Relaxed structures from a DFT study of these cases:
- bis(ethylbenzene)molybdenum adsorbed on hydroxylated monoclinic ZrO2(-111), with 4.5 bridging OH per nm²
- the reaction O-H* + Mo(PhEt)2 → O-Mo(PhEt)(PhEt·H)* (Mo(PhEt)2 = bis(ethylbenzene)molybdenum) on hydroxylated monoclinic ZrO2(-111), with 4.5 bridging OH per nm²
- the reaction Mo(PhEt)2 → Mo(PhEt)* + PhEt (Mo(PhEt)2 = bis(ethylbenzene)molybdenum) on hydroxylated monoclinic ZrO2(-111), with 4.5 bridging OH per nm²

They can include metastable forms and reference structures, such as a clean host or a free molecule. Learned potentials proposed many of the starting structures, and made any amorphous part.

A slab (C16H32MoO78Zr36), relaxed in r2SCAN+rVV10 with the first 45 atoms held:
163
Lattice="11.9703 0 0 -4.9808 11.1149 0 0 0 32.5" pbc="T T F"
H 0.136 2.003 6.001
H 6.455 5.707 6.001
H 0.808 9.414 6
H 7.439 2.71 6.131
H 1.79 6.416 6.131
H -3.862 10.115 6.135
O -0.314 2.757 6.399
O 6.005 6.461 6.4
O 0.357 10.167 6.4
O 7.946 3.331 6.665
O 2.297 7.037 6.664
O -3.355 10.739 6.665
O 10.665 0.424 7.316
O 5.014 4.129 7.315
O -0.636 7.834 7.316
O 4.15 0.677 7.63
O 8.146 0.699 7.563
Zr 9.684 2.355 7.648
O -1.501 4.382 7.631
O 2.496 4.404 7.561
Zr 4.033 6.059 7.648
O -3.154 8.109 7.562
O 4.819 8.087 7.63
Zr -1.617 9.764 7.648
Zr 3.741 2.632 8.046
Zr -1.91 6.337 8.046
Zr 4.411 10.042 8.046
Zr 6.226 0.108 8.101
Zr 0.575 3.813 8.1
Zr 6.894 7.518 8.101
O 1.75 2.014 8.175
O 8.07 5.719 8.178
O 2.42 9.424 8.178
Zr 0.501 0.4 8.405
Zr 6.821 4.106 8.405
Zr 1.17 7.811 8.405
O 5.89 2.14 8.743
O 0.24 5.845 8.743
O 6.559 9.55 8.743
O -0.659 2.231 9.026
O 5.661 5.936 9.027
O 0.01 9.641 9.027
O 8.57 3.07 9.241
O 2.919 6.775 9.241
O -2.731 10.48 9.24
O 3.807 3.004 9.984
O -1.854 6.71 9.991
O 4.458 10.406 9.991
O 6.685 0.188 10.322
O 1.03 3.903 10.312
O 7.349 7.607 10.325
O 0.233 0.307 10.541
O 6.558 4.019 10.548
O 0.919 7.727 10.543
Zr -0.111 5.74 10.837
Zr 6.231 9.446 10.849
Zr 5.569 2.025 10.852
O 4.251 0.464 11.025
O -1.404 4.171 11.028
O 4.919 7.873 11.043
Zr -0.288 2.332 11.167
Zr 6.048 6.04 11.189
Zr 0.386 9.745 11.178
Zr 8.613 3.557 11.265
Zr 2.985 7.276 11.262
Zr -2.681 10.962 11.258
O 9.733 1.725 11.407
O 4.081 5.436 11.437
O -1.561 9.136 11.404
Zr 2.782 3.84 11.546
Zr 8.422 0.156 11.595
Zr -2.874 7.568 11.596
O 1.772 1.864 11.861
O 8.115 5.578 11.872
O 2.44 9.273 11.911
O 7.295 1.994 12.113
O 1.65 5.706 12.093
O -3.994 9.404 12.11
O 4.544 2.892 12.444
O 5.201 10.307 12.438
O -1.067 6.635 12.453
O -0.24 2.794 13.187
O 6.104 6.475 13.206
O 0.426 10.204 13.214
O 8.965 3.657 13.4
O -2.313 11.07 13.392
O 3.302 7.373 13.477
O 2.427 3.723 13.624
O 8.07 0.056 13.69
O -3.202 7.447 13.682
Zr 1.507 1.765 14.018
Zr 7.841 5.475 14.041
Zr 2.172 9.193 14.069
Zr 2.065 5.731 14.167
O 0.264 0.167 14.255
Zr 7.732 2.086 14.333
O 6.55 3.873 14.269
Zr -3.532 9.488 14.318
Zr 4.56 3.303 14.388
Zr -1.058 6.956 14.415
Zr 5.251 10.688 14.385
O 0.975 7.547 14.478
O 0.16 5.141 14.735
O 9.818 1.525 14.779
Zr -1.357 3.534 14.774
Zr 5.034 7.304 14.841
O -1.471 8.926 14.786
O 6.487 8.899 14.754
Zr -0.695 10.969 14.797
O 5.799 1.506 14.858
O 3.998 5.271 14.881
O 3.303 1.788 15.107
O -2.319 5.452 15.115
O 3.962 9.218 15.137
O 6.755 6.274 15.698
O 0.388 2.568 15.752
O 1.03 10.019 15.782
O 8.634 3.13 16.037
O -2.643 10.56 16.021
H 1.88 0.188 16.433
H 0.9 3.109 16.367
H 1.536 10.606 16.352
H 8.194 3.871 16.467
H 2.124 5.181 16.56
H 6.658 6.086 16.641
H 6.447 10.3 16.715
O 4.235 7.159 16.792
H -0.583 5.798 17.115
H 1.289 7.494 17.137
H 4.151 8.084 17.058
H 10.924 0.822 17.233
H 3.744 3.376 17.209
H -1.148 7.458 17.441
C 2.344 5.014 17.615
C 6.257 10.95 17.577
C -0.548 6.625 17.828
H 7.32 8.497 17.803
C 3.376 4.091 17.937
H 4.235 10.367 18.021
C 0.896 7.066 18.066
H -4.749 11.061 18.079
C 6.535 8.117 18.447
C 1.816 5.971 18.525
H 7.375 6.099 18.504
C 5.229 10.312 18.492
Mo 4.01 6.103 18.711
H -1.027 6.28 18.747
H 0.919 7.873 18.804
C 6.57 6.732 18.871
C 5.487 8.879 18.86
C 3.755 3.98 19.318
H 5.13 10.905 19.41
H 4.485 3.241 19.626
C 4.485 8.212 19.67
C 2.199 5.809 19.899
H 3.621 8.799 19.972
C 5.923 6.322 20.055
C 3.06 4.745 20.284
C 4.857 7.116 20.515
H 6.238 5.441 20.602
H 1.796 6.481 20.649
H 3.389 4.697 21.319
H 4.388 6.928 21.473

A slab (C8H22MoO78Zr36), relaxed in r2SCAN+rVV10 with the first 45 atoms held:
145
Lattice="11.9703 0 0 -4.9808 11.1149 0 0 0 32.5" pbc="T T F"
H 0.136 2.003 6.001
H 6.455 5.707 6.001
H 0.808 9.414 6
H 7.439 2.711 6.131
H 1.79 6.416 6.131
H -3.862 10.115 6.135
O -0.314 2.757 6.399
O 6.005 6.461 6.4
O 0.357 10.167 6.4
O 7.946 3.331 6.665
O 2.297 7.037 6.664
O -3.355 10.739 6.665
O 10.665 0.424 7.316
O 5.014 4.129 7.315
O -0.636 7.834 7.316
O 4.149 0.677 7.63
O 8.146 0.699 7.563
Zr 9.684 2.355 7.648
O -1.501 4.382 7.631
O 2.496 4.404 7.561
Zr 4.033 6.059 7.648
O -3.155 8.109 7.562
O 4.819 8.087 7.63
Zr -1.617 9.764 7.648
Zr 3.741 2.632 8.046
Zr -1.91 6.337 8.046
Zr 4.411 10.042 8.046
Zr 6.226 0.108 8.101
Zr 0.575 3.813 8.1
Zr 6.894 7.518 8.101
O 1.751 2.014 8.175
O 8.07 5.719 8.178
O 2.42 9.424 8.178
Zr 0.501 0.4 8.405
Zr 6.821 4.106 8.405
Zr 1.17 7.811 8.405
O 5.89 2.14 8.743
O 0.24 5.845 8.743
O 6.559 9.55 8.743
O -0.659 2.231 9.026
O 5.661 5.936 9.027
O 0.01 9.641 9.027
O 8.57 3.07 9.241
O 2.919 6.775 9.241
O -2.731 10.48 9.241
O 3.79 3.005 9.987
O -1.851 6.723 9.989
O 4.472 10.414 9.99
O 6.679 0.194 10.313
O 1.028 3.894 10.327
O 7.362 7.61 10.324
O 0.252 0.31 10.547
O 6.558 4.019 10.543
O 0.909 7.73 10.545
Zr 5.561 2.036 10.841
Zr 6.229 9.434 10.838
Zr -0.111 5.752 10.884
O 4.245 0.468 11.036
O -1.407 4.165 11.027
O 4.916 7.878 11.013
Zr -0.28 2.336 11.165
Zr 6.04 6.049 11.164
Zr 0.399 9.744 11.169
Zr 8.617 3.548 11.257
Zr 2.966 7.26 11.256
Zr -2.669 10.972 11.267
O 9.74 1.721 11.399
O 4.088 5.431 11.41
O -1.56 9.153 11.443
Zr 8.427 0.158 11.581
Zr 2.765 3.871 11.58
Zr -2.831 7.543 11.601
O 1.776 1.864 11.905
O 8.097 5.573 11.881
O 2.464 9.285 11.863
O 7.292 1.984 12.103
O 1.649 5.709 12.104
O -3.996 9.4 12.132
O 4.535 2.895 12.435
O 5.248 10.323 12.447
O -1.117 6.602 12.472
O -0.237 2.789 13.202
O 6.077 6.527 13.181
O 0.47 10.229 13.185
O 8.968 3.61 13.378
O 3.333 7.37 13.391
O -2.34 11.083 13.482
O 8.105 0.045 13.675
O 2.429 3.779 13.676
O -3.198 7.442 13.708
Zr 7.828 5.469 14.007
Zr 2.198 9.172 14.013
Zr 1.508 1.788 14.055
O 0.892 7.589 14.225
Zr -3.599 9.437 14.239
Zr 7.781 2.079 14.316
O 6.58 3.893 14.276
Zr 2.066 5.808 14.321
Zr 4.578 3.322 14.363
Zr 5.26 10.659 14.395
O 0.305 0.143 14.463
Zr -1.09 6.97 14.565
Zr 4.409 0 14.75
O 5.827 1.544 14.82
O 9.839 1.504 14.795
Zr -1.362 3.516 14.782
O 4.167 5.25 14.821
Zr 4.955 7.243 14.779
O 6.472 8.864 14.787
O 0.178 5.189 14.875
O -1.567 9.069 14.919
O -2.346 5.379 15.049
O 3.307 1.839 15.111
O 3.991 9.172 15.125
O 6.728 6.315 15.743
O 1.114 9.993 15.669
O 0.379 2.604 15.776
O 8.637 3.104 16.034
O 2.926 6.862 16.025
H 7.268 7.018 16.135
H 0.879 3.253 16.282
H 8.175 3.852 16.43
H 2.446 7.603 16.414
H 1.422 10.171 16.561
O -1.466 10.765 16.658
Mo -1.567 8.676 16.968
H -0.742 5.685 17.11
H 8.757 6.082 17.175
H 3.3 0.338 17.29
C -1.151 6.542 17.629
C -2.549 6.762 17.685
H 0.798 7.305 18.185
C -0.273 7.449 18.284
H 0.828 10.804 18.32
C -3.065 7.867 18.419
H 7.839 8.052 18.449
H 1.86 9.362 18.497
C 1.258 10.099 19.037
C -0.777 8.527 19.071
C -2.179 8.708 19.135
H -2.572 9.573 19.658
H 1.935 10.656 19.687
C 0.149 9.429 19.846
H -0.448 10.203 20.336
H 0.606 8.843 20.652

A slab (C8H22MoO78Zr36), relaxed in r2SCAN+rVV10 with the first 45 atoms held:
145
Lattice="11.9703 0 0 -4.9808 11.1149 0 0 0 32.5" pbc="T T F"
H 0.136 2.003 6.001
H 6.455 5.707 6.001
H 0.808 9.414 6
H 7.439 2.71 6.131
H 1.79 6.416 6.131
H -3.862 10.115 6.135
O -0.314 2.757 6.399
O 6.005 6.461 6.4
O 0.357 10.167 6.4
O 7.946 3.331 6.665
O 2.297 7.037 6.664
O -3.355 10.739 6.665
O 10.665 0.424 7.316
O 5.014 4.129 7.315
O -0.636 7.834 7.316
O 4.15 0.677 7.63
O 8.146 0.699 7.563
Zr 9.684 2.355 7.648
O -1.501 4.382 7.631
O 2.496 4.404 7.561
Zr 4.033 6.059 7.648
O -3.154 8.109 7.562
O 4.819 8.087 7.63
Zr -1.617 9.764 7.648
Zr 3.741 2.632 8.046
Zr -1.91 6.337 8.046
Zr 4.411 10.042 8.046
Zr 6.226 0.108 8.101
Zr 0.575 3.813 8.1
Zr 6.894 7.518 8.101
O 1.75 2.014 8.175
O 8.07 5.719 8.178
O 2.42 9.424 8.178
Zr 0.501 0.4 8.405
Zr 6.821 4.106 8.405
Zr 1.17 7.811 8.405
O 5.89 2.14 8.743
O 0.24 5.845 8.743
O 6.559 9.55 8.743
O -0.659 2.231 9.026
O 5.661 5.936 9.027
O 0.01 9.641 9.027
O 8.57 3.07 9.241
O 2.919 6.775 9.241
O -2.731 10.48 9.241
O 3.79 3.002 9.988
O -1.853 6.723 9.988
O 4.47 10.411 9.99
O 6.68 0.193 10.314
O 1.028 3.894 10.326
O 7.36 7.609 10.324
O 0.251 0.31 10.546
O 6.559 4.017 10.543
O 0.909 7.73 10.544
Zr 5.561 2.035 10.842
Zr 6.23 9.433 10.838
Zr -0.111 5.752 10.883
O 4.245 0.468 11.042
O -1.408 4.165 11.028
O 4.917 7.879 11.021
Zr -0.28 2.337 11.163
Zr 6.04 6.047 11.164
Zr 0.398 9.743 11.166
Zr 8.617 3.547 11.257
Zr 2.965 7.257 11.258
Zr -2.672 10.971 11.268
O 9.739 1.721 11.398
O 4.087 5.429 11.405
O -1.562 9.155 11.439
Zr 8.426 0.157 11.583
Zr 2.765 3.87 11.582
Zr -2.835 7.547 11.601
O 1.777 1.864 11.905
O 8.096 5.57 11.883
O 2.464 9.282 11.868
O 7.293 1.982 12.106
O 1.648 5.708 12.107
O -3.999 9.402 12.135
O 4.543 2.899 12.438
O 5.256 10.335 12.445
O -1.119 6.611 12.465
O -0.23 2.787 13.196
O 6.069 6.51 13.182
O 0.469 10.222 13.183
O 8.973 3.607 13.382
O 3.324 7.362 13.395
O -2.361 11.084 13.481
O 8.103 0.039 13.679
O 2.428 3.773 13.676
O -3.204 7.44 13.705
Zr 7.821 5.47 14.009
Zr 2.19 9.164 14.017
Zr 1.512 1.798 14.057
Zr 7.792 2.074 14.322
O 6.588 3.883 14.295
Zr 2.062 5.795 14.335
O 0.893 7.584 14.255
Zr -3.595 9.435 14.258
Zr 4.587 3.318 14.368
Zr 5.26 10.646 14.392
O 0.317 0.137 14.552
Zr -1.099 6.957 14.552
Zr -0.575 11.111 14.741
O 5.845 1.525 14.838
O 9.846 1.489 14.81
Zr -1.357 3.531 14.772
O 0.152 5.168 14.809
O 4.167 5.241 14.816
Zr 4.947 7.237 14.782
O 6.46 8.853 14.764
O -1.545 9.066 14.885
O 3.324 1.83 15.09
O -2.362 5.384 15.061
O 3.983 9.174 15.129
O 6.723 6.32 15.744
O 1.098 9.97 15.71
O 0.353 2.602 15.782
O 8.655 3.096 16.042
O 2.939 6.858 16.025
H 7.268 7.025 16.127
H 0.103 1.826 16.297
H 8.194 3.847 16.434
H 2.465 7.602 16.415
H 1.535 10.39 16.456
O -1.542 10.761 16.613
Mo -1.587 8.675 16.928
H -0.749 5.681 17.156
H 8.746 6.082 17.187
H 3.255 0.323 17.268
C -1.166 6.554 17.644
C -2.565 6.775 17.687
H 0.768 7.355 18.209
C -0.305 7.48 18.289
C -3.098 7.896 18.385
H 7.802 8.069 18.394
C -0.842 8.574 19.025
C -2.241 8.797 19.068
H -3.674 10.363 19.196
H -0.174 9.299 19.475
C -2.808 10.001 19.761
H -2.066 10.807 19.759
H -3.979 8.911 21.226
C -3.223 9.697 21.202
H -3.635 10.582 21.689
H -2.368 9.352 21.785

A slab (H12O78Zr36), relaxed in r2SCAN+rVV10 with the first 45 atoms held:
126
Lattice="11.9703 0 0 -4.9808 11.1149 0 0 0 32.5" pbc="T T F"
H 0.136 2.003 6.001
H 6.455 5.707 6.001
H 0.808 9.414 6
H 7.439 2.71 6.131
H 1.79 6.416 6.131
H -3.862 10.115 6.135
O -0.314 2.757 6.399
O 6.005 6.461 6.4
O 0.357 10.167 6.4
O 7.946 3.331 6.665
O 2.297 7.037 6.664
O -3.355 10.739 6.665
O 10.665 0.424 7.316
O 5.014 4.129 7.315
O -0.636 7.834 7.316
O 4.15 0.677 7.63
O 8.146 0.699 7.563
Zr 9.684 2.355 7.648
O -1.501 4.382 7.631
O 2.496 4.404 7.561
Zr 4.033 6.059 7.648
O -3.154 8.109 7.562
O 4.819 8.087 7.63
Zr -1.617 9.764 7.648
Zr 3.741 2.632 8.046
Zr -1.91 6.337 8.046
Zr 4.411 10.042 8.046
Zr 6.226 0.108 8.101
Zr 0.575 3.813 8.1
Zr 6.894 7.518 8.101
O 1.75 2.014 8.175
O 8.07 5.719 8.178
O 2.42 9.424 8.178
Zr 0.501 0.4 8.405
Zr 6.821 4.106 8.405
Zr 1.17 7.811 8.405
O 5.89 2.14 8.743
O 0.24 5.845 8.743
O 6.559 9.55 8.743
O -0.659 2.231 9.026
O 5.661 5.936 9.027
O 0.01 9.641 9.027
O 8.57 3.07 9.241
O 2.919 6.775 9.241
O -2.731 10.48 9.24
O 3.807 3.005 9.983
O -1.85 6.714 9.99
O 4.457 10.404 9.99
O 6.684 0.188 10.323
O 1.031 3.904 10.31
O 7.349 7.609 10.327
O 0.232 0.307 10.54
O 6.558 4.019 10.55
O 0.92 7.727 10.544
Zr -0.107 5.739 10.834
Zr 6.232 9.446 10.847
Zr 5.566 2.028 10.854
O 4.25 0.464 11.025
O -1.404 4.171 11.021
O 4.92 7.871 11.052
Zr -0.29 2.334 11.165
Zr 6.049 6.04 11.201
Zr 0.387 9.745 11.177
Zr 8.613 3.556 11.26
Zr 2.986 7.274 11.27
Zr -2.682 10.963 11.257
O 9.734 1.723 11.408
O 4.08 5.435 11.441
O -1.561 9.137 11.405
Zr 2.782 3.841 11.543
Zr 8.419 0.156 11.591
Zr -2.874 7.571 11.592
O 1.768 1.864 11.859
O 8.127 5.578 11.86
O 2.442 9.271 11.913
O 7.295 1.995 12.109
O 1.647 5.704 12.097
O -3.996 9.408 12.111
O 4.539 2.894 12.447
O 5.201 10.309 12.433
O -1.062 6.627 12.454
O -0.24 2.812 13.187
O 6.108 6.449 13.216
O 0.422 10.204 13.212
O 8.972 3.652 13.395
O -2.314 11.073 13.391
O 3.303 7.363 13.496
O 2.429 3.725 13.618
O 8.07 0.061 13.685
O -3.198 7.453 13.673
Zr 1.508 1.765 14.011
Zr 7.855 5.472 14.024
Zr 2.171 9.189 14.069
Zr 2.061 5.726 14.177
O 0.257 0.179 14.256
Zr 7.722 2.091 14.33
O 6.541 3.874 14.252
Zr -3.534 9.494 14.322
Zr 4.551 3.313 14.395
Zr -1.051 6.964 14.407
Zr 5.243 10.688 14.374
O 0.973 7.549 14.483
O 9.816 1.522 14.802
Zr -1.361 3.529 14.782
O 0.184 5.145 14.816
O -1.476 8.926 14.796
O 6.49 8.931 14.784
Zr -0.695 10.975 14.796
O 5.791 1.513 14.854
Zr 5.054 7.328 14.898
O 3.932 5.261 14.984
O 3.299 1.797 15.109
O -2.299 5.457 15.111
O 3.95 9.22 15.137
O 6.827 6.259 15.676
O 0.385 2.552 15.756
O 1.028 10.028 15.775
O 8.613 3.149 16.022
O -2.644 10.575 16.017
H 0.903 3.171 16.281
H 1.537 10.609 16.349
H 1.884 0.208 16.423
H 8.167 3.896 16.436
H 6.895 6.375 16.626
O 4.705 7.244 16.877
H 4.274 8.029 17.227

A slab (C16H32MoO78Zr36), relaxed in r2SCAN+rVV10 with the first 45 atoms held:
163
Lattice="11.9703 0 0 -4.9808 11.1149 0 0 0 32.5" pbc="T T F"
H 0.136 2.003 6.001
H 6.455 5.707 6.001
H 0.808 9.414 6
H 7.439 2.711 6.131
H 1.79 6.416 6.131
H -3.862 10.115 6.135
O -0.314 2.757 6.399
O 6.005 6.461 6.4
O 0.357 10.167 6.4
O 7.946 3.331 6.665
O 2.297 7.037 6.664
O -3.355 10.739 6.665
O 10.665 0.424 7.316
O 5.014 4.129 7.315
O -0.636 7.834 7.316
O 4.149 0.677 7.63
O 8.146 0.699 7.563
Zr 9.684 2.355 7.648
O -1.501 4.382 7.631
O 2.496 4.404 7.561
Zr 4.033 6.059 7.648
O -3.155 8.109 7.562
O 4.819 8.087 7.63
Zr -1.617 9.764 7.648
Zr 3.741 2.632 8.046
Zr -1.91 6.337 8.046
Zr 4.411 10.042 8.046
Zr 6.226 0.108 8.101
Zr 0.575 3.813 8.1
Zr 6.894 7.518 8.101
O 1.751 2.014 8.175
O 8.07 5.719 8.178
O 2.42 9.424 8.178
Zr 0.501 0.4 8.405
Zr 6.821 4.106 8.405
Zr 1.17 7.811 8.405
O 5.89 2.14 8.743
O 0.24 5.845 8.743
O 6.559 9.55 8.743
O -0.659 2.231 9.026
O 5.661 5.936 9.027
O 0.01 9.641 9.027
O 8.57 3.07 9.241
O 2.919 6.775 9.241
O -2.731 10.48 9.241
O 3.79 2.993 10.001
O -1.847 6.729 9.988
O 4.458 10.426 9.984
O 6.683 0.203 10.309
O 1.041 3.888 10.332
O 7.343 7.587 10.302
O 0.247 0.328 10.54
O 6.563 4.018 10.547
O 0.915 7.718 10.541
Zr 5.555 2.025 10.849
Zr -0.092 5.737 10.855
Zr 6.227 9.443 10.851
O 4.243 0.46 11.042
O -1.399 4.178 11.022
O 4.919 7.873 11.052
Zr 0.405 9.74 11.122
Zr -0.278 2.334 11.174
Zr 6.043 6.036 11.164
Zr 8.62 3.57 11.255
Zr 2.975 7.243 11.254
Zr -2.694 10.942 11.29
O 9.733 1.754 11.399
O 4.078 5.412 11.399
O -1.533 9.138 11.444
Zr 8.439 0.175 11.587
Zr 2.774 3.843 11.612
Zr -2.882 7.586 11.577
O 1.78 1.842 11.934
O 8.11 5.598 11.882
O 2.469 9.277 11.863
O -4.002 9.394 12.039
O 7.303 2.004 12.119
O 1.648 5.685 12.125
O 5.236 10.399 12.424
O 4.551 2.879 12.474
O -1.098 6.609 12.454
O 0.509 10.291 13.127
O -0.227 2.803 13.203
O 6.064 6.413 13.186
O 8.975 3.688 13.392
O 3.337 7.346 13.39
O -2.383 11.015 13.498
O 8.096 0.043 13.694
O 2.435 3.726 13.729
O -3.17 7.482 13.688
Zr 7.826 5.499 14.027
Zr 2.232 9.173 14
Zr 1.502 1.741 14.076
O 0.922 7.619 14.236
Zr 7.796 2.104 14.315
Zr 2.101 5.782 14.326
Zr 4.594 3.245 14.418
O 6.595 3.886 14.365
Zr -1.062 7.032 14.388
O 6.321 8.812 14.442
Zr 5.249 10.656 14.401
O 0.282 0.142 14.535
Zr -3.631 9.392 14.501
Zr -0.566 10.96 14.637
O 9.833 1.552 14.733
Zr -1.354 3.581 14.773
O 4.173 5.192 14.826
Zr 4.961 7.24 14.762
O 5.865 1.485 14.851
O 0.174 5.246 14.866
O -1.432 9.061 14.94
O -2.319 5.502 15.104
O 3.946 9.17 15.141
O 3.323 1.682 15.154
O 6.769 6.417 15.735
O 1.106 9.997 15.737
O 0.38 2.661 15.784
O 8.715 3.147 16.047
O 2.945 6.829 16.025
H 7.264 7.161 16.132
H 0.886 3.364 16.205
H 1.634 10.681 16.163
H 8.258 3.899 16.442
H 2.487 7.583 16.413
O -3.781 8.979 16.405
H 10.499 1.247 17.049
H -1.411 7.527 17.022
H 4.415 10.113 17.214
H 1.089 0.141 17.428
H 8.656 5.876 17.434
C 10.954 0.401 17.546
H 5.259 7.485 17.517
H -0.488 9.747 17.504
C 5.387 10.316 17.654
C -1.632 7.987 17.98
C 0.335 0.534 18.178
H -1.069 5.117 18.204
C -1.177 9.289 18.2
H 0.662 1.568 18.29
Mo -3.486 9.312 18.331
C 8.917 5.939 18.493
C 5.297 7.921 18.522
H 3.246 8.654 18.51
C 5.976 9.265 18.486
H 9.673 3.899 18.564
C -1.962 4.911 18.801
C -2.612 7.341 18.796
H 8.009 5.716 19.06
H 3.408 6.987 19.057
H 5.905 7.225 19.107
C 3.876 7.973 19.086
C -1.619 9.968 19.382
C -4.526 10.89 19.487
C 6.671 9.721 19.63
H -1.27 10.968 19.601
H -1.672 4.944 19.853
C -2.889 7.976 20.057
H 3.884 8.327 20.12
H 0.884 0.271 20.349
C -2.309 9.214 20.37
H 6.633 9.193 20.578
H 8.446 7.47 20.774
H -2.628 9.717 21.278

A slab (C16H32MoO78Zr36), relaxed in r2SCAN+rVV10 with the first 45 atoms held:
163
Lattice="11.9703 0 0 -4.9808 11.1149 0 0 0 32.5" pbc="T T F"
H 0.136 2.003 6.001
H 6.455 5.707 6.001
H 0.808 9.414 6
H 7.439 2.71 6.131
H 1.79 6.416 6.131
H -3.862 10.115 6.135
O -0.314 2.757 6.399
O 6.005 6.461 6.4
O 0.357 10.167 6.4
O 7.946 3.331 6.665
O 2.297 7.037 6.664
O -3.355 10.739 6.665
O 10.665 0.424 7.316
O 5.014 4.129 7.315
O -0.636 7.834 7.316
O 4.15 0.677 7.63
O 8.146 0.699 7.563
Zr 9.684 2.355 7.648
O -1.501 4.382 7.631
O 2.496 4.404 7.561
Zr 4.033 6.059 7.648
O -3.154 8.109 7.562
O 4.819 8.087 7.63
Zr -1.617 9.764 7.648
Zr 3.741 2.632 8.046
Zr -1.91 6.337 8.046
Zr 4.411 10.042 8.046
Zr 6.226 0.108 8.101
Zr 0.575 3.813 8.1
Zr 6.894 7.518 8.101
O 1.75 2.014 8.175
O 8.07 5.719 8.178
O 2.42 9.424 8.178
Zr 0.501 0.4 8.405
Zr 6.821 4.106 8.405
Zr 1.17 7.811 8.405
O 5.89 2.14 8.743
O 0.24 5.845 8.743
O 6.559 9.55 8.743
O -0.659 2.231 9.026
O 5.661 5.936 9.027
O 0.01 9.641 9.027
O 8.57 3.07 9.241
O 2.919 6.775 9.241
O -2.731 10.48 9.241
O 3.792 2.995 10.001
O -1.848 6.732 9.988
O 4.457 10.425 9.981
O 6.681 0.202 10.309
O 1.041 3.89 10.33
O 7.345 7.587 10.303
O 0.247 0.327 10.54
O 6.565 4.019 10.548
O 0.914 7.717 10.541
Zr 6.23 9.44 10.845
Zr 5.555 2.027 10.85
Zr -0.092 5.737 10.855
O 4.243 0.461 11.046
O -1.4 4.179 11.017
O 4.92 7.872 11.052
Zr 0.403 9.739 11.122
Zr -0.277 2.336 11.171
Zr 6.043 6.036 11.169
Zr 8.621 3.569 11.256
Zr 2.974 7.242 11.256
Zr -2.695 10.944 11.29
O 9.735 1.752 11.402
O 4.08 5.413 11.399
O -1.536 9.141 11.445
Zr 8.434 0.175 11.58
Zr 2.775 3.847 11.611
Zr -2.883 7.587 11.581
O 1.783 1.845 11.926
O 8.113 5.597 11.887
O 2.467 9.274 11.864
O -4.005 9.395 12.045
O 7.305 2.005 12.119
O 1.649 5.686 12.127
O 5.232 10.39 12.411
O 4.556 2.883 12.473
O -1.103 6.616 12.451
O 0.508 10.281 13.13
O -0.219 2.821 13.191
O 6.067 6.415 13.191
O 8.988 3.684 13.399
O 3.332 7.346 13.396
O -2.389 11.016 13.496
O 8.098 0.04 13.685
O 2.44 3.722 13.724
O -3.174 7.491 13.697
Zr 7.832 5.496 14.032
Zr 2.231 9.168 14.005
Zr 1.511 1.759 14.071
Zr 7.808 2.1 14.323
Zr 2.094 5.771 14.341
O 0.922 7.613 14.261
Zr 4.602 3.243 14.419
O 6.605 3.882 14.367
Zr -1.066 7.03 14.386
Zr 5.244 10.651 14.374
O 0.275 0.144 14.513
O 6.325 8.81 14.467
Zr -3.631 9.413 14.496
Zr -0.563 10.961 14.638
O 9.836 1.531 14.762
Zr -1.337 3.588 14.771
O 0.155 5.227 14.805
O 4.178 5.189 14.819
Zr 4.954 7.235 14.767
O 5.878 1.48 14.851
O -1.443 9.062 14.948
O 3.339 1.673 15.139
O -2.326 5.515 15.122
O 3.945 9.179 15.151
O 6.766 6.392 15.742
O 1.1 9.996 15.741
O 0.351 2.608 15.764
O 2.957 6.827 16.024
O 8.73 3.151 16.052
H 0.057 1.823 16.249
H 7.251 7.12 16.167
H 1.629 10.671 16.18
H 8.279 3.91 16.44
H 2.507 7.583 16.419
O -3.786 9.132 16.443
H -1.671 7.235 17.026
H 4.767 10.325 17.076
H 5.284 7.799 17.296
H 10.537 1.488 17.44
H -0.503 9.389 17.35
H 8.329 5.748 17.671
C 5.621 10.516 17.727
C 11.05 0.652 17.907
C -1.763 7.761 17.972
C -1.156 9.008 18.124
H 1.108 1.267 18.259
H -1.372 4.886 18.304
C 5.353 8.083 18.353
H 3.361 8.949 18.41
Mo -3.488 9.224 18.355
C 6.132 9.366 18.475
C 8.691 5.843 18.699
C 0.232 0.914 18.826
H 9.332 3.767 18.81
H 3.407 7.228 18.805
H 5.902 7.268 18.834
C -2.727 7.225 18.896
C 3.938 8.174 18.922
C 9.742 4.765 18.973
C -1.479 9.782 19.273
H 7.823 5.706 19.351
H -1.035 10.756 19.425
H -0.011 1.758 19.488
C 6.784 9.659 19.706
C -4.38 10.827 19.691
H -1.86 4.829 19.999
H 3.967 8.431 19.983
C -2.824 7.912 20.147
C -2.169 9.132 20.339
H 6.67 9.037 20.587
H -3.863 11.092 20.605
H 8.536 7.488 20.935
H -2.367 9.685 21.249
